Relaxed point defects in ZrSnO4 (P2/c)

Each is one defect in a periodic cell, named by the atoms that it adds and removes. Nearby atoms may have rearranged, and its site needn't be the most stable one. Unless it was free, the lattice is the bulk crystal's, which may come from another functional.

O in place of one Sn atom (O65Sn15Zr16, charge -6), relaxed in r2SCAN:
96
Lattice="9.7489 -5.733 0.1869 -9.7489 -5.733 -0.1869 -0.1115 -5.733 -10.4898" pbc="T T T"
O -6.193 -9.308 -10.35
O -1.504 -14.885 -10.117
O -6.048 -12.051 -10.127
O -1.361 -11.989 -10.116
O 3.708 -11.997 -10.087
O -1.27 -6.235 -10.063
O 3.423 -9.174 -10
Sn -2.497 -7.64 -9.277
Zr -0.058 -16.04 -9.199
Sn -2.623 -13.328 -9.242
Zr -4.857 -10.215 -9.244
Zr 4.725 -10.557 -9.148
Zr -0.41 -10.376 -9.084
Sn 2.341 -7.572 -9.119
O -2.622 -9.722 -8.912
O -3.925 -12.041 -8.376
O 0.76 -11.862 -8.351
O 5.929 -12.066 -8.255
O 0.998 -6.292 -8.301
O 6.059 -9.182 -8.19
O 1.152 -9.12 -8.239
O 0.956 -14.892 -7.996
O -4.44 -8.777 -7.737
O -6.16 -10.821 -7.59
O -1.532 -13.667 -7.525
O -1.492 -7.922 -7.485
O -1.238 -5.115 -7.481
O 3.708 -10.818 -7.368
O 3.389 -7.972 -7.4
O -1.178 -10.823 -7.208
O 2.968 -13.406 -7.01
Zr -5.037 -6.946 -6.771
Zr 0.068 -12.575 -6.715
Sn -7.446 -9.49 -6.734
Sn -2.659 -9.507 -6.679
Sn 2.307 -9.612 -6.574
Zr -0.092 -6.708 -6.577
Sn 7.15 -9.578 -6.499
Zr 4.695 -6.676 -6.488
O -3.892 -10.847 -5.747
O 1.067 -5.172 -5.667
O 1.123 -10.969 -5.645
O 5.877 -10.879 -5.618
O -3.612 -7.969 -5.553
O 1.219 -8.029 -5.642
O 6.043 -7.986 -5.581
O -8.732 -8.224 -5.496
O -1.17 -12.131 -4.877
O -6.334 -9.27 -4.936
O -1.417 -9.218 -4.884
O 3.444 -9.232 -4.857
O -6.025 -6.417 -4.867
O 8.217 -9.268 -4.764
O -1.144 -6.322 -4.844
O 3.648 -6.368 -4.733
Zr -0.106 -10.547 -3.98
Zr -4.938 -10.422 -3.985
Sn -7.389 -7.655 -4.033
Sn -2.446 -7.608 -3.952
Zr -0.027 -4.579 -4.009
Zr 4.792 -10.501 -3.917
Sn 2.318 -7.686 -3.916
Sn 7.181 -7.612 -3.911
O 1.307 -9.314 -3.074
O -3.566 -9.219 -3.057
O -3.79 -6.323 -3.121
O 1.05 -6.336 -3.077
O 1.02 -12.14 -2.978
O 5.887 -6.349 -2.993
O 6.101 -9.187 -2.929
O 1.278 -3.482 -2.848
O -1.425 -2.212 -2.453
O -6.204 -8.02 -2.357
O -6.064 -5.12 -2.342
O -1.155 -5.07 -2.33
O -1.142 -10.863 -2.199
O 3.451 -7.99 -2.226
O -1.376 -7.948 -2.244
O 3.696 -5.114 -2.108
Sn -2.434 -9.541 -1.361
Zr -4.928 -6.665 -1.382
Sn -2.435 -3.79 -1.449
Zr 0.054 -6.683 -1.258
Sn 2.388 -9.541 -1.22
Zr 4.77 -6.798 -1.178
Sn 2.412 -3.835 -1.183
Zr -0.107 -1.148 -1.237
O 1.121 -8.122 -0.565
O -3.748 -5.079 -0.588
O -3.58 -7.965 -0.482
O 1.082 -10.889 -0.403
O 6.009 -5.112 -0.392
O 1.014 -5.038 -0.39
O 1.467 -2.132 -0.382
O 6.201 -8.016 -0.26
O -0.983 -3.058 -0.096
